Relaxed point defects in Ni8TaTi7O24 (R3)

Each is one defect in a periodic cell, named by the atoms that it adds and removes. Nearby atoms may have rearranged, and its site needn't be the most stable one. Unless it was free, the lattice is the bulk crystal's, which may come from another functional.

One O vacancy (Ni16O47Ta2Ti14, net moment 30 μB), relaxed in r2SCAN:
79
Lattice="5.045 8.7381 0 5.045 -8.7381 0 0 29.1271 -9.198" pbc="T T T"
Ni 2.522 30.593 -8.992
Ni 7.544 30.579 -8.991
Ni 5.069 34.945 -8.99
Ni 4.946 26.321 -8.856
O 4.076 18.973 -8.029
O 6.761 20.242 -8.03
O 4.306 21.939 -8.035
O 1.548 23.364 -8.007
O 6.589 23.374 -8.011
O 4.223 24.629 -7.998
O 9.267 24.626 -8.003
O 1.843 26.317 -8
O 6.81 26.305 -7.988
O 6.718 28.957 -8.024
O 4.304 30.678 -8.024
Ta 5.046 20.392 -7.185
Ti 2.518 24.738 -7.215
Ti 7.57 24.757 -7.218
Ti 5.069 29.237 -7.17
Ti 5.029 14.619 -6.59
Ti 2.444 18.885 -6.595
Ti 7.604 18.889 -6.566
Ti 5.043 23.386 -6.598
O 5.746 13.035 -5.795
O 3.341 14.714 -5.794
O 6.021 15.982 -5.793
O 3.238 17.399 -5.79
O 8.333 17.392 -5.795
O 0.797 19.062 -5.795
O 5.866 19.098 -5.785
O 3.475 20.317 -5.819
O 8.546 20.313 -5.815
O 5.75 21.778 -5.809
O 3.35 23.449 -5.802
O 6.017 24.712 -5.776
Ni 5.051 8.738 -4.797
Ni 2.511 13.101 -4.838
Ni 7.573 13.104 -4.841
Ni 5.036 17.486 -4.813
Ni 5.047 11.625 -4.386
Ni 2.508 16.016 -4.382
Ni 7.58 16.04 -4.391
Ni 5.036 20.392 -4.306
O 4.073 4.436 -3.401
O 6.731 5.668 -3.408
O 4.319 7.37 -3.416
O 1.548 8.801 -3.405
O 6.593 8.786 -3.403
O 4.22 10.048 -3.41
O 9.257 10.041 -3.382
O 1.799 11.728 -3.395
O 6.864 11.712 -3.434
O 4.069 13.152 -3.437
O 6.753 14.437 -3.438
O 4.313 16.1 -3.418
Ti 5.053 5.868 -2.608
Ti 2.548 10.169 -2.609
Ti 7.528 10.182 -2.608
Ta 5.053 14.541 -2.553
Ti 5.024 0.075 -1.979
Ti 2.612 4.332 -2.002
Ti 7.497 4.313 -1.99
Ti 5.046 8.724 -1.976
O 0.867 4.471 -1.265
O 5.729 -1.535 -1.17
O 3.366 0.121 -1.153
O 6.011 1.408 -1.177
O 3.261 2.815 -1.184
O 8.291 2.824 -1.19
O 5.86 4.502 -1.172
O 8.535 5.726 -1.193
O 3.487 5.76 -1.187
O 5.746 7.192 -1.194
O 3.343 8.875 -1.192
O 6.022 10.131 -1.192
Ni 5.051 -5.795 -0.243
Ni 7.546 -1.472 -0.232
Ni 5.042 2.912 -0.207
Ni 2.632 -1.498 -0.142
